Relaxed structures from a DFT study of these cases:
- a 2-atom Ir cluster on Si(111), with one CH3 on each top Si atom
- a single Ir adatom on Si(111), with one CH3 on each top Si atom
- a 3-atom Ir cluster on Si(111), with one CH3 on each top Si atom
- a 4-atom Ir cluster on Si(111), with one CH3 on each top Si atom
- a 5-atom Ir cluster on Si(111), with one CH3 on each top Si atom
- a 6-atom Ir cluster on Si(111), with one CH3 on each top Si atom

They can include metastable forms and reference structures, such as a clean host or a free molecule. Learned potentials proposed many of the starting structures, and made any amorphous part.

A slab (C9H36Ir6Si54, net moment 6 μB), relaxed in r2SCAN+rVV10 with the first 27 atoms held:
105
Lattice="11.531 0 0 -5.7655 9.9861 0 0 0 29.4" pbc="T T F"
H 1.919 1.111 2
H 5.762 1.111 2
H 9.606 1.111 2
H -0.003 4.44 2
H 3.841 4.44 2
H 7.684 4.44 2
H -1.925 7.769 2
H 1.919 7.769 2
H 5.762 7.769 2
Si 1.919 1.111 3.496
Si 5.762 1.111 3.496
Si 9.606 1.111 3.496
Si -0.003 4.44 3.496
Si 3.841 4.44 3.496
Si 7.684 4.44 3.496
Si -1.925 7.769 3.496
Si 1.919 7.769 3.496
Si 5.762 7.769 3.496
Si 3.841 0.002 4.28
Si 7.684 0.002 4.28
Si 11.528 0.002 4.28
Si 1.919 3.33 4.28
Si 5.762 3.33 4.28
Si 9.606 3.33 4.28
Si -0.003 6.659 4.28
Si 3.841 6.659 4.28
Si 7.684 6.659 4.28
Si 3.834 0.003 6.631
Si 7.683 0.004 6.632
Si 11.528 0.002 6.631
Si -1.923 3.333 6.63
Si 1.914 3.329 6.624
Si 5.761 3.334 6.631
Si -0.01 6.658 6.631
Si 3.839 6.66 6.632
Si 7.681 6.66 6.633
Si -0.005 2.222 7.423
Si 3.834 2.227 7.416
Si 7.684 2.227 7.418
Si 1.912 5.548 7.412
Si -1.932 5.551 7.43
Si 5.758 5.553 7.431
Si -3.852 8.878 7.432
Si -0.01 8.881 7.418
Si 3.838 8.881 7.423
Si -0.002 2.225 9.772
Si 3.819 2.234 9.764
Si 7.698 2.236 9.767
Si 1.909 5.535 9.76
Si -1.933 5.551 9.784
Si 5.759 5.556 9.784
Si -3.854 8.88 9.785
Si -0.023 8.876 9.77
Si 3.852 8.894 9.774
Si 5.758 1.127 10.503
Si 1.916 7.77 10.507
Si 1.911 1.113 10.584
Si 9.609 1.123 10.579
Si -0.015 4.441 10.583
Si 3.834 4.45 10.58
Si 7.674 4.446 10.592
Si -1.939 7.767 10.591
Si 5.755 7.772 10.593
C 5.704 1.204 12.423
C 1.873 7.638 12.43
C 1.926 1.114 12.487
C 9.639 1.125 12.474
C -0.029 4.412 12.485
C 7.657 4.425 12.495
C 3.797 4.465 12.485
C -1.937 7.752 12.494
C 5.746 7.775 12.496
H 5.935 2.222 12.732
H 2.47 6.775 12.726
H 0.822 7.5 12.708
H 6.516 0.498 12.75
H 4.705 0.908 12.753
H 2.349 8.596 12.807
H 2.537 0.297 12.877
H 10.271 0.323 12.86
H 0.919 0.993 12.89
H 8.653 0.983 12.922
H 2.331 2.049 12.878
H 10.028 2.069 12.859
H 0.577 3.589 12.868
H 8.207 3.57 12.895
H 4.391 3.653 12.906
H -1.044 4.279 12.862
H 2.778 4.354 12.859
H 6.637 4.367 12.879
H 0.361 5.337 12.912
H 8.108 5.333 12.9
H 4.2 5.401 12.876
H -1.354 6.915 12.883
H 6.348 6.953 12.889
H -2.951 7.655 12.885
H 4.737 7.675 12.901
H -1.508 8.666 12.914
H 6.158 8.707 12.888
Ir 6.213 0.455 14.72
Ir 1.8 8.43 14.694
Ir 7.998 1.553 16.02
Ir 3.506 9.628 15.999
Ir 6.179 0.349 17.112
Ir 1.709 8.395 17.091

A slab (C9H36Ir6Si54, net moment 6 μB), relaxed in r2SCAN+rVV10 with the first 27 atoms held:
105
Lattice="11.531 0 0 -5.7655 9.9861 0 0 0 29.4" pbc="T T F"
H 1.919 1.111 2
H 5.762 1.111 2
H 9.606 1.111 2
H -0.003 4.44 2
H 3.841 4.44 2
H 7.684 4.44 2
H -1.925 7.769 2
H 1.919 7.769 2
H 5.762 7.769 2
Si 1.919 1.111 3.496
Si 5.762 1.111 3.496
Si 9.606 1.111 3.496
Si -0.003 4.44 3.496
Si 3.841 4.44 3.496
Si 7.684 4.44 3.496
Si -1.925 7.769 3.496
Si 1.919 7.769 3.496
Si 5.762 7.769 3.496
Si 3.841 0.002 4.28
Si 7.684 0.002 4.28
Si 11.528 0.002 4.28
Si 1.919 3.33 4.28
Si 5.762 3.33 4.28
Si 9.606 3.33 4.28
Si -0.003 6.659 4.28
Si 3.841 6.659 4.28
Si 7.684 6.659 4.28
Si 3.843 0.008 6.628
Si 7.681 0.003 6.631
Si 11.527 0.003 6.631
Si 1.919 3.332 6.63
Si 5.756 3.33 6.629
Si 9.604 3.333 6.632
Si -0.005 6.661 6.632
Si 3.836 6.657 6.631
Si 7.683 6.659 6.631
Si -0.005 2.225 7.421
Si 3.836 2.224 7.434
Si 7.678 2.226 7.419
Si 1.912 5.55 7.425
Si 5.758 5.549 7.42
Si -1.928 5.553 7.428
Si -3.844 8.883 7.413
Si -0.008 8.882 7.423
Si 3.837 8.879 7.421
Si 0.004 2.233 9.772
Si 3.838 2.227 9.788
Si 7.665 2.233 9.768
Si 5.753 5.536 9.771
Si -1.928 5.556 9.779
Si 1.913 5.551 9.775
Si -3.835 8.892 9.761
Si -0.011 8.886 9.772
Si 3.817 8.875 9.775
Si 9.598 1.123 10.521
Si 5.763 7.773 10.508
Si 1.912 1.116 10.584
Si 5.755 1.113 10.588
Si -0.011 4.448 10.584
Si 3.827 4.448 10.591
Si 7.682 4.449 10.582
Si -1.928 7.774 10.583
Si 1.895 7.767 10.576
C 9.554 1.176 12.448
C 5.896 7.759 12.433
C 1.907 1.1 12.487
C 5.763 1.123 12.491
C -0.016 4.432 12.488
C 3.817 4.453 12.492
C 7.675 4.451 12.487
C -1.908 7.774 12.486
C 1.875 7.767 12.468
H 6.508 6.903 12.719
H 6.382 8.696 12.724
H 10.132 0.265 12.763
H 8.518 1.138 12.785
H 10.043 2.09 12.787
H 4.833 7.638 12.811
H 2.549 0.306 12.874
H 6.402 0.336 12.899
H 0.906 0.941 12.898
H 4.758 0.973 12.887
H 2.277 2.046 12.886
H 6.128 2.078 12.873
H 0.575 3.6 12.876
H 8.261 3.622 12.887
H 4.449 3.657 12.89
H -1.03 4.334 12.88
H 2.807 4.299 12.876
H 6.661 4.361 12.881
H 0.408 5.354 12.89
H 4.174 5.401 12.903
H 8.106 5.375 12.879
H -1.306 6.947 12.864
H 2.528 6.998 12.886
H 0.868 7.588 12.85
H -2.91 7.673 12.906
H -1.478 8.7 12.873
H 2.214 8.717 12.889
Ir 5.17 8.067 14.707
Ir 9.968 0.299 14.766
Ir 3.203 7.228 15.921
Ir 2.27 9.326 15.962
Ir 5.167 8.052 17.105
Ir 9.986 0.197 17.156

A slab (C9H36Ir6Si54, net moment 6 μB), relaxed in r2SCAN+rVV10 with the first 27 atoms held:
105
Lattice="11.531 0 0 -5.7655 9.9861 0 0 0 29.4" pbc="T T F"
H 1.919 1.111 2
H 5.762 1.111 2
H 9.606 1.111 2
H -0.003 4.44 2
H 3.841 4.44 2
H 7.684 4.44 2
H -1.925 7.769 2
H 1.919 7.769 2
H 5.762 7.769 2
Si 1.919 1.111 3.496
Si 5.762 1.111 3.496
Si 9.606 1.111 3.496
Si -0.003 4.44 3.496
Si 3.841 4.44 3.496
Si 7.684 4.44 3.496
Si -1.925 7.769 3.496
Si 1.919 7.769 3.496
Si 5.762 7.769 3.496
Si 3.841 0.002 4.28
Si 7.684 0.002 4.28
Si 11.528 0.002 4.28
Si 1.919 3.33 4.28
Si 5.762 3.33 4.28
Si 9.606 3.33 4.28
Si -0.003 6.659 4.28
Si 3.841 6.659 4.28
Si 7.684 6.659 4.28
Si -0.003 0.004 6.631
Si 3.834 0.003 6.631
Si 7.683 0.004 6.632
Si -1.923 3.333 6.632
Si 1.912 3.33 6.627
Si 5.761 3.334 6.632
Si -0.008 6.658 6.632
Si 3.839 6.66 6.633
Si 7.682 6.661 6.633
Si -0.007 2.222 7.431
Si 3.833 2.227 7.415
Si 7.683 2.226 7.419
Si 1.913 5.548 7.418
Si -1.931 5.551 7.43
Si 5.758 5.554 7.429
Si -3.852 8.88 7.43
Si -0.01 8.881 7.417
Si 3.839 8.882 7.42
Si -0.002 2.227 9.785
Si 3.82 2.236 9.764
Si 7.696 2.236 9.77
Si 1.911 5.539 9.768
Si -1.928 5.553 9.783
Si 5.76 5.557 9.782
Si -3.851 8.881 9.783
Si -0.022 8.874 9.769
Si 3.85 8.892 9.771
Si 5.755 1.125 10.506
Si 1.918 7.774 10.515
Si 1.914 1.112 10.587
Si 9.604 1.119 10.582
Si -0.013 4.445 10.591
Si 7.677 4.449 10.586
Si 3.837 4.45 10.58
Si -1.939 7.769 10.59
Si 5.756 7.774 10.588
C 5.683 1.196 12.434
C 1.881 7.668 12.43
C 1.922 1.113 12.491
C 9.596 1.1 12.483
C -0.027 4.424 12.493
C 7.666 4.435 12.489
C 3.821 4.454 12.485
C -1.945 7.763 12.489
C 5.745 7.775 12.491
H 4.639 1.187 12.746
H 6.221 0.265 12.762
H 6.187 2.11 12.755
H 2.529 6.858 12.764
H 0.858 7.478 12.756
H 2.27 8.657 12.801
H 2.553 0.316 12.89
H 10.213 0.287 12.872
H 0.915 0.967 12.885
H 8.589 0.959 12.887
H 9.984 2.035 12.892
H 2.295 2.061 12.882
H 0.592 3.612 12.878
H 4.424 3.642 12.893
H 8.266 3.611 12.883
H -1.041 4.276 12.87
H 2.806 4.341 12.872
H 6.653 4.325 12.879
H 0.345 5.357 12.919
H 4.226 5.39 12.877
H 8.075 5.364 12.891
H 6.34 6.949 12.886
H -1.335 6.952 12.893
H -2.958 7.635 12.876
H 4.732 7.676 12.889
H -1.553 8.691 12.914
H 6.164 8.702 12.886
Ir 6.152 0.491 14.751
Ir 1.883 8.584 14.792
Ir 0.171 7.333 16.044
Ir -1.248 9.14 16.012
Ir 6.188 0.518 17.147
Ir 1.876 8.675 17.176

A slab (C9H36Ir6Si54), relaxed in r2SCAN+rVV10 with the first 27 atoms held:
105
Lattice="11.531 0 0 -5.7655 9.9861 0 0 0 29.4" pbc="T T F"
H 1.919 1.111 2
H 5.762 1.111 2
H 9.606 1.111 2
H -0.003 4.44 2
H 3.841 4.44 2
H 7.684 4.44 2
H -1.925 7.769 2
H 1.919 7.769 2
H 5.762 7.769 2
Si 1.919 1.111 3.496
Si 5.762 1.111 3.496
Si 9.606 1.111 3.496
Si -0.003 4.44 3.496
Si 3.841 4.44 3.496
Si 7.684 4.44 3.496
Si -1.925 7.769 3.496
Si 1.919 7.769 3.496
Si 5.762 7.769 3.496
Si 3.841 0.002 4.28
Si 7.684 0.002 4.28
Si 11.528 0.002 4.28
Si 1.919 3.33 4.28
Si 5.762 3.33 4.28
Si 9.606 3.33 4.28
Si -0.003 6.659 4.28
Si 3.841 6.659 4.28
Si 7.684 6.659 4.28
Si 3.84 0.002 6.631
Si 11.529 0 6.63
Si 1.92 3.33 6.63
Si 5.763 3.329 6.629
Si 9.607 3.33 6.628
Si -0.003 6.664 6.626
Si 3.838 6.66 6.626
Si 7.685 6.66 6.629
Si 1.915 9.984 6.627
Si -0.002 2.22 7.411
Si 3.841 2.221 7.418
Si 7.686 2.215 7.406
Si -1.921 5.551 7.406
Si 1.916 5.552 7.409
Si 5.759 5.551 7.404
Si -3.846 8.877 7.418
Si -0.006 8.88 7.423
Si 3.838 8.878 7.41
Si 0.004 2.217 9.761
Si 3.844 2.219 9.771
Si 7.684 2.214 9.752
Si 5.761 5.549 9.75
Si -1.922 5.552 9.752
Si 1.913 5.558 9.759
Si -3.842 8.877 9.771
Si -0.011 8.883 9.777
Si 3.833 8.879 9.76
Si 9.611 1.112 10.545
Si -0.003 4.437 10.543
Si 3.834 4.446 10.537
Si 7.687 4.436 10.514
Si 5.757 7.769 10.537
Si 1.922 1.11 10.562
Si 5.768 1.117 10.571
Si -1.927 7.761 10.571
Si 1.912 7.773 10.561
C 7.701 4.425 12.398
C 1.924 1.112 12.469
C 5.778 1.133 12.476
C 9.628 1.094 12.458
C 0.005 4.432 12.456
C 3.822 4.461 12.451
C -1.935 7.748 12.476
C 1.912 7.772 12.468
C 5.74 7.763 12.453
H 9.044 0.257 12.844
H 10.648 1.01 12.839
H 9.186 2.022 12.849
H -0.61 3.606 12.829
H 3.235 3.63 12.847
H 7.082 3.626 12.813
H 8.71 4.288 12.797
H 4.856 4.359 12.821
H -0.413 5.366 12.841
H 3.405 5.395 12.835
H 7.329 5.364 12.82
H 5.104 6.946 12.812
H 6.756 7.604 12.832
H 1.328 0.289 12.865
H 5.166 0.324 12.881
H 2.938 1.006 12.859
H 6.791 1.016 12.869
H 1.511 2.043 12.862
H 5.391 2.076 12.869
H 1.015 4.318 12.851
H -2.535 6.925 12.871
H 1.297 6.96 12.86
H -0.924 7.638 12.873
H 2.921 7.65 12.865
H -2.344 8.68 12.872
H 1.512 8.71 12.858
H 5.361 8.703 12.856
Ir 5.306 4.411 15.165
Ir 6.44 6.463 15.165
Ir 8.828 2.449 15.296
Ir -1.557 4.522 15.292
Ir 7.039 3.451 16.342
Ir 8.176 5.504 16.34

A slab (C9H36Ir6Si54, net moment 6 μB), relaxed in r2SCAN+rVV10 with the first 27 atoms held:
105
Lattice="11.531 0 0 -5.7655 9.9861 0 0 0 29.4" pbc="T T F"
H 1.919 1.111 2
H 5.762 1.111 2
H 9.606 1.111 2
H -0.003 4.44 2
H 3.841 4.44 2
H 7.684 4.44 2
H -1.925 7.769 2
H 1.919 7.769 2
H 5.762 7.769 2
Si 1.919 1.111 3.496
Si 5.762 1.111 3.496
Si 9.606 1.111 3.496
Si -0.003 4.44 3.496
Si 3.841 4.44 3.496
Si 7.684 4.44 3.496
Si -1.925 7.769 3.496
Si 1.919 7.769 3.496
Si 5.762 7.769 3.496
Si 3.841 0.002 4.28
Si 7.684 0.002 4.28
Si 11.528 0.002 4.28
Si 1.919 3.33 4.28
Si 5.762 3.33 4.28
Si 9.606 3.33 4.28
Si -0.003 6.659 4.28
Si 3.841 6.659 4.28
Si 7.684 6.659 4.28
Si 0.001 -0.001 6.627
Si 3.838 0.001 6.627
Si 7.687 0.002 6.627
Si -1.919 3.331 6.625
Si 1.918 3.328 6.619
Si 5.765 3.333 6.626
Si -0.006 6.656 6.626
Si 3.843 6.657 6.627
Si 7.685 6.658 6.628
Si 0.002 2.219 7.409
Si 3.841 2.223 7.403
Si 7.69 2.223 7.405
Si -1.926 5.547 7.419
Si 1.919 5.545 7.401
Si 5.765 5.549 7.419
Si -3.845 8.875 7.42
Si -0.003 8.877 7.405
Si 3.844 8.875 7.411
Si 3.827 2.228 9.749
Si 7.705 2.228 9.749
Si 1.919 5.533 9.745
Si 0.008 2.221 9.753
Si -1.924 5.545 9.769
Si 5.769 5.548 9.769
Si -3.845 8.874 9.771
Si -0.014 8.87 9.752
Si 3.861 8.885 9.758
Si 5.767 1.118 10.482
Si 9.621 1.115 10.549
Si 1.927 7.765 10.492
Si 1.921 1.106 10.563
Si -0.002 4.435 10.562
Si 3.845 4.442 10.559
Si 7.686 4.436 10.571
Si -1.927 7.761 10.57
Si 5.767 7.763 10.573
C 9.653 1.121 12.443
C 5.713 1.186 12.403
C 1.875 7.627 12.416
C 1.94 1.109 12.467
C -0.015 4.405 12.466
C 7.671 4.413 12.476
C 3.812 4.458 12.465
C -1.92 7.747 12.475
C 5.759 7.769 12.476
H 6.507 0.454 12.724
H 4.707 0.909 12.729
H 5.966 2.197 12.72
H 2.449 6.749 12.711
H 0.822 7.514 12.692
H 10.274 0.312 12.834
H 10.052 2.061 12.829
H 0.588 3.581 12.849
H -1.032 4.272 12.841
H 2.793 4.351 12.841
H 2.378 8.577 12.795
H 2.543 0.286 12.857
H 0.932 0.998 12.871
H 8.664 0.991 12.888
H 2.353 2.041 12.857
H 4.402 3.643 12.886
H 8.214 3.554 12.875
H 6.65 4.362 12.858
H 0.375 5.33 12.894
H 8.128 5.317 12.883
H 4.219 5.392 12.856
H -1.353 6.898 12.862
H 6.35 6.94 12.872
H -2.936 7.667 12.866
H 4.748 7.682 12.881
H -1.475 8.653 12.896
H 6.182 8.696 12.868
Ir 6.265 0.452 14.689
Ir 1.871 8.439 14.666
Ir 8.071 1.597 15.914
Ir 3.605 9.688 15.886
Ir 6.303 0.391 17.084
Ir 1.865 8.458 17.067

A slab (C9H36Ir6Si54, net moment 6 μB), relaxed in r2SCAN+rVV10 with the first 27 atoms held:
105
Lattice="11.531 0 0 -5.7655 9.9861 0 0 0 29.4" pbc="T T F"
H 1.919 1.111 2
H 5.762 1.111 2
H 9.606 1.111 2
H -0.003 4.44 2
H 3.841 4.44 2
H 7.684 4.44 2
H -1.925 7.769 2
H 1.919 7.769 2
H 5.762 7.769 2
Si 1.919 1.111 3.496
Si 5.762 1.111 3.496
Si 9.606 1.111 3.496
Si -0.003 4.44 3.496
Si 3.841 4.44 3.496
Si 7.684 4.44 3.496
Si -1.925 7.769 3.496
Si 1.919 7.769 3.496
Si 5.762 7.769 3.496
Si 3.841 0.002 4.28
Si 7.684 0.002 4.28
Si 11.528 0.002 4.28
Si 1.919 3.33 4.28
Si 5.762 3.33 4.28
Si 9.606 3.33 4.28
Si -0.003 6.659 4.28
Si 3.841 6.659 4.28
Si 7.684 6.659 4.28
Si 0 0.001 6.627
Si 3.845 0.007 6.624
Si 7.685 0.002 6.627
Si -1.923 3.332 6.628
Si 1.922 3.329 6.626
Si 5.76 3.329 6.626
Si -3.844 6.657 6.628
Si -0.002 6.66 6.627
Si 3.84 6.656 6.628
Si 0.001 2.221 7.409
Si 3.841 2.221 7.422
Si 7.684 2.223 7.408
Si -1.922 5.549 7.417
Si 1.918 5.546 7.413
Si 5.763 5.547 7.409
Si -3.839 8.879 7.402
Si -0.003 8.88 7.41
Si 3.843 8.877 7.409
Si -3.83 8.883 9.747
Si 0.01 2.225 9.757
Si 3.843 2.221 9.775
Si 7.671 2.227 9.756
Si -1.922 5.548 9.766
Si 1.918 5.544 9.759
Si 5.759 5.531 9.758
Si -0.007 8.88 9.755
Si 3.824 8.869 9.76
Si 9.606 1.115 10.502
Si 1.902 7.76 10.548
Si 5.77 7.766 10.492
Si 1.921 1.107 10.564
Si 5.764 1.106 10.568
Si -0.002 4.439 10.565
Si 3.835 4.441 10.57
Si 7.689 4.442 10.563
Si -1.92 7.766 10.562
C 9.568 1.172 12.429
C 1.885 7.764 12.439
C 5.915 7.761 12.417
C 1.922 1.098 12.468
C 5.778 1.119 12.471
C -0.002 4.426 12.47
C 7.685 4.449 12.469
C 3.829 4.451 12.473
C -1.891 7.771 12.466
H 10.18 0.279 12.745
H 6.533 6.909 12.701
H 6.396 8.701 12.705
H 8.535 1.103 12.767
H 10.029 2.102 12.766
H -1.289 6.944 12.845
H 0.877 7.594 12.825
H 4.847 7.634 12.793
H -1.458 8.697 12.85
H 2.559 0.301 12.857
H 6.408 0.326 12.881
H 0.921 0.949 12.884
H 4.772 0.982 12.871
H 2.301 2.043 12.862
H 6.155 2.071 12.851
H 0.58 3.588 12.859
H 8.262 3.615 12.871
H 4.457 3.653 12.873
H -1.016 4.34 12.864
H 2.818 4.304 12.858
H 6.67 4.37 12.864
H 0.432 5.344 12.87
H 4.191 5.399 12.88
H 8.126 5.369 12.859
H 2.532 6.99 12.859
H -2.891 7.672 12.892
H 2.233 8.711 12.859
Ir 9.986 0.275 14.729
Ir 5.158 8.027 14.674
Ir 3.152 7.214 15.841
Ir 2.255 9.33 15.891
Ir 9.969 0.155 17.12
Ir 5.104 7.989 17.074

A slab (C9H36Ir6Si54, net moment 2 μB), relaxed in r2SCAN+rVV10 with the first 27 atoms held:
105
Lattice="11.531 0 0 -5.7655 9.9861 0 0 0 29.4" pbc="T T F"
H 1.919 1.111 2
H 5.762 1.111 2
H 9.606 1.111 2
H -0.003 4.44 2
H 3.841 4.44 2
H 7.684 4.44 2
H -1.925 7.769 2
H 1.919 7.769 2
H 5.762 7.769 2
Si 1.919 1.111 3.496
Si 5.762 1.111 3.496
Si 9.606 1.111 3.496
Si -0.003 4.44 3.496
Si 3.841 4.44 3.496
Si 7.684 4.44 3.496
Si -1.925 7.769 3.496
Si 1.919 7.769 3.496
Si 5.762 7.769 3.496
Si 3.841 0.002 4.28
Si 7.684 0.002 4.28
Si 11.528 0.002 4.28
Si 1.919 3.33 4.28
Si 5.762 3.33 4.28
Si 9.606 3.33 4.28
Si -0.003 6.659 4.28
Si 3.841 6.659 4.28
Si 7.684 6.659 4.28
Si 1.924 3.328 6.619
Si 5.751 3.342 6.623
Si -1.923 3.358 6.634
Si -0.016 6.661 6.646
Si 3.828 6.675 6.615
Si 7.676 6.664 6.637
Si -1.918 9.977 6.631
Si 1.904 9.974 6.627
Si 5.772 9.965 6.624
Si 7.685 2.223 7.347
Si -0.005 2.205 7.353
Si 3.84 2.213 7.4
Si 1.922 5.55 7.395
Si 5.743 5.566 7.402
Si -3.828 8.868 7.439
Si 3.835 8.888 7.412
Si -1.948 5.576 7.491
Si -0.013 8.868 7.463
Si 0.029 2.16 9.675
Si 3.859 2.204 9.742
Si 7.712 2.168 9.671
Si 2.012 5.561 9.735
Si 5.778 5.574 9.752
Si -3.788 8.842 9.796
Si -0.014 8.844 9.835
Si 3.856 8.872 9.759
Si -1.762 5.594 9.881
Si 0.144 4.356 10.442
Si 7.705 4.388 10.365
Si 1.933 1.079 10.508
Si 5.792 1.114 10.513
Si 9.623 1.119 10.523
Si 3.894 4.412 10.544
Si 1.943 7.764 10.572
Si 5.784 7.795 10.571
Si -1.916 7.872 10.915
Ir -3.004 5.775 11.998
C 0.278 3.991 12.306
C 1.839 0.988 12.404
C 5.899 1.298 12.39
C 9.436 1.273 12.41
C 3.873 4.375 12.442
C 1.93 7.701 12.466
C 5.66 7.976 12.456
H 6.418 2.222 12.649
H -0.588 3.359 12.603
H 1.14 3.38 12.56
H 9.114 2.287 12.667
H 5.384 9.005 12.691
H -3.611 9.976 12.71
H 6.44 0.463 12.834
H 8.659 0.594 12.761
H 0.822 1.141 12.762
H 4.906 1.322 12.835
H 4.652 3.716 12.822
H 2.918 4.02 12.826
H 0.906 7.493 12.82
H 2.484 1.718 12.895
H 0.474 4.98 12.907
H 4.041 5.367 12.862
H 2.572 6.91 12.856
H 4.893 7.327 12.881
H 6.615 7.759 12.947
H 2.251 8.642 12.913
H 10.345 1.049 12.969
H 6.15 5.29 13.128
C 7.171 4.961 13.327
Ir -1.503 7.624 13.25
H 7.215 3.895 13.543
Ir -1.145 5.054 13.698
H 3.548 0.251 14.019
C -1.563 9.402 14.279
Ir -3.297 6.195 14.5
H -0.559 9.747 14.553
Ir -0.99 6.531 15.555
H 7.475 5.376 15.651
Ir -2.43 8.429 15.755
H -2.689 9.012 17.23

A slab (C9H36Ir6Si54, net moment 2 μB), relaxed in PBEsol with the first 27 atoms held:
105
Lattice="11.531 0 0 -5.7655 9.9861 0 0 0 29.4" pbc="T T F"
H 1.919 1.111 2
H 5.762 1.111 2
H 9.606 1.111 2
H -0.003 4.44 2
H 3.841 4.44 2
H 7.684 4.44 2
H -1.925 7.769 2
H 1.919 7.769 2
H 5.762 7.769 2
Si 1.919 1.111 3.496
Si 5.762 1.111 3.496
Si 9.606 1.111 3.496
Si -0.003 4.44 3.496
Si 3.841 4.44 3.496
Si 7.684 4.44 3.496
Si -1.925 7.769 3.496
Si 1.919 7.769 3.496
Si 5.762 7.769 3.496
Si 3.841 0.002 4.28
Si 7.684 0.002 4.28
Si 11.528 0.002 4.28
Si 1.919 3.33 4.28
Si 5.762 3.33 4.28
Si 9.606 3.33 4.28
Si -0.003 6.659 4.28
Si 3.841 6.659 4.28
Si 7.684 6.659 4.28
Si 7.678 -0.001 6.618
Si 11.524 0.004 6.626
Si -1.924 3.332 6.624
Si 1.919 3.322 6.625
Si 5.766 3.338 6.632
Si -0.004 6.661 6.619
Si 3.848 6.651 6.633
Si 7.676 6.654 6.632
Si -1.919 9.981 6.618
Si -0.006 2.221 7.414
Si 3.848 2.211 7.391
Si 7.686 2.215 7.395
Si 1.914 5.545 7.39
Si -1.923 5.554 7.397
Si -3.846 8.88 7.392
Si -0.002 8.875 7.412
Si 3.833 8.876 7.394
Si 5.762 5.549 7.465
Si 3.843 2.192 9.733
Si 7.682 2.216 9.735
Si -1.929 5.554 9.737
Si 1.881 5.559 9.733
Si -3.831 8.887 9.735
Si 3.809 8.899 9.738
Si -0.01 2.225 9.764
Si 5.772 5.538 9.846
Si -0.014 8.883 9.76
Si 1.915 1.114 10.545
Si 3.791 4.418 10.481
Si 1.907 7.764 10.546
Si 5.749 7.812 10.491
Si 5.775 1.114 10.56
Si 9.597 1.12 10.557
Si -0.023 4.443 10.56
Si 7.723 4.412 10.56
Si -1.93 7.764 10.553
C 3.627 4.237 12.387
C 7.928 4.319 12.425
C 1.888 7.683 12.445
C 5.743 8.075 12.396
C 1.963 1.143 12.452
C 5.859 1.059 12.458
C 9.599 1.077 12.465
C -0.037 4.461 12.468
C -1.938 7.809 12.452
H 4.623 3.67 12.626
H 2.771 3.609 12.664
H 8.973 4.098 12.688
H 6.808 7.767 12.719
H 5.549 9.124 12.659
H 9.122 0.156 12.834
H 6.851 0.695 12.766
H 3.001 1.165 12.82
H 1.446 2.033 12.843
H 1.137 6.952 12.785
H -2.223 8.812 12.808
H 1.476 0.261 12.892
H 5.107 0.372 12.876
H 10.629 1.103 12.857
H 9.057 1.934 12.899
H 5.731 2.045 12.942
H -0.53 3.56 12.867
H 7.281 3.556 12.891
H 0.981 4.499 12.882
H -0.589 5.331 12.86
H 3.489 5.251 12.865
H 7.652 5.28 12.919
H -2.647 7.083 12.889
H 2.859 7.367 12.861
H 4.884 7.483 12.857
H -0.939 7.587 12.857
H 1.634 8.655 12.892
Ir 4.986 4.623 14.169
Ir 6.146 6.688 14.157
Ir 8.061 2.957 16.14
Ir 6.048 4.048 16.128
Ir 7.179 6.109 16.129
Ir -2.349 5.006 16.161

A slab (C9H36Ir6Si54, net moment 0.3 μB), relaxed in rev-vdW-DF2 with the first 27 atoms held:
105
Lattice="11.531 0 0 -5.7655 9.9861 0 0 0 29.4" pbc="T T F"
H 1.919 1.111 2
H 5.762 1.111 2
H 9.606 1.111 2
H -0.003 4.44 2
H 3.841 4.44 2
H 7.684 4.44 2
H -1.925 7.769 2
H 1.919 7.769 2
H 5.762 7.769 2
Si 1.919 1.111 3.496
Si 5.762 1.111 3.496
Si 9.606 1.111 3.496
Si -0.003 4.44 3.496
Si 3.841 4.44 3.496
Si 7.684 4.44 3.496
Si -1.925 7.769 3.496
Si 1.919 7.769 3.496
Si 5.762 7.769 3.496
Si 3.841 0.002 4.28
Si 7.684 0.002 4.28
Si 11.528 0.002 4.28
Si 1.919 3.33 4.28
Si 5.762 3.33 4.28
Si 9.606 3.33 4.28
Si -0.003 6.659 4.28
Si 3.841 6.659 4.28
Si 7.684 6.659 4.28
Si -0.001 0.003 6.636
Si 3.84 0.002 6.636
Si 7.684 0.003 6.635
Si -1.924 3.332 6.636
Si 1.92 3.332 6.636
Si 5.763 3.331 6.637
Si -3.846 6.66 6.636
Si -0.003 6.662 6.635
Si 3.843 6.66 6.634
Si -0.002 2.222 7.432
Si 3.841 2.22 7.434
Si 7.685 2.221 7.432
Si -1.924 5.552 7.432
Si 1.921 5.553 7.427
Si 5.763 5.55 7.434
Si -3.847 8.879 7.437
Si -0.003 8.88 7.435
Si 3.841 8.88 7.429
Si 0.001 2.226 9.788
Si 3.841 2.22 9.789
Si 7.683 2.224 9.787
Si 5.766 5.546 9.79
Si -1.925 5.551 9.786
Si 1.922 5.556 9.779
Si -3.843 8.879 9.794
Si -0.004 8.882 9.791
Si 3.84 8.881 9.785
Si 1.919 1.113 10.593
Si 5.764 1.115 10.595
Si 9.608 1.115 10.581
Si 0.002 4.448 10.578
Si 3.839 4.441 10.582
Si 7.689 4.44 10.591
Si -1.921 7.767 10.593
Si 1.919 7.773 10.588
Si 5.76 7.768 10.582
C 1.914 1.113 12.508
C 5.759 1.126 12.505
C 9.615 1.102 12.496
C 3.829 4.442 12.494
C 7.692 4.427 12.492
C 0.015 4.459 12.488
C -1.921 7.773 12.504
C 1.916 7.777 12.502
C 5.738 7.768 12.496
H 1.308 0.284 12.9
H 5.125 0.322 12.908
H 9.004 0.273 12.883
H 2.933 1.002 12.906
H 6.773 0.99 12.91
H 10.637 0.984 12.885
H 9.204 2.041 12.9
H 1.499 2.053 12.901
H 5.381 2.082 12.895
H -0.613 3.648 12.894
H 3.241 3.604 12.895
H 7.06 3.622 12.895
H 1.033 4.327 12.882
H 8.705 4.273 12.898
H 4.849 4.361 12.902
H -0.385 5.403 12.886
H 3.391 5.374 12.882
H 7.321 5.374 12.913
H -2.547 6.965 12.912
H 1.289 6.966 12.898
H 5.088 6.965 12.875
H -0.905 7.641 12.904
H 2.933 7.642 12.898
H 6.749 7.595 12.903
H -2.312 8.724 12.892
H 1.524 8.727 12.893
H 5.368 8.726 12.891
Ir -1.623 3.396 15.547
Ir 7.361 6.816 15.491
Ir 5.453 5.397 15.635
Ir 7.999 1.979 15.664
Ir -2.866 5.143 16.375
Ir 6.764 3.722 16.502
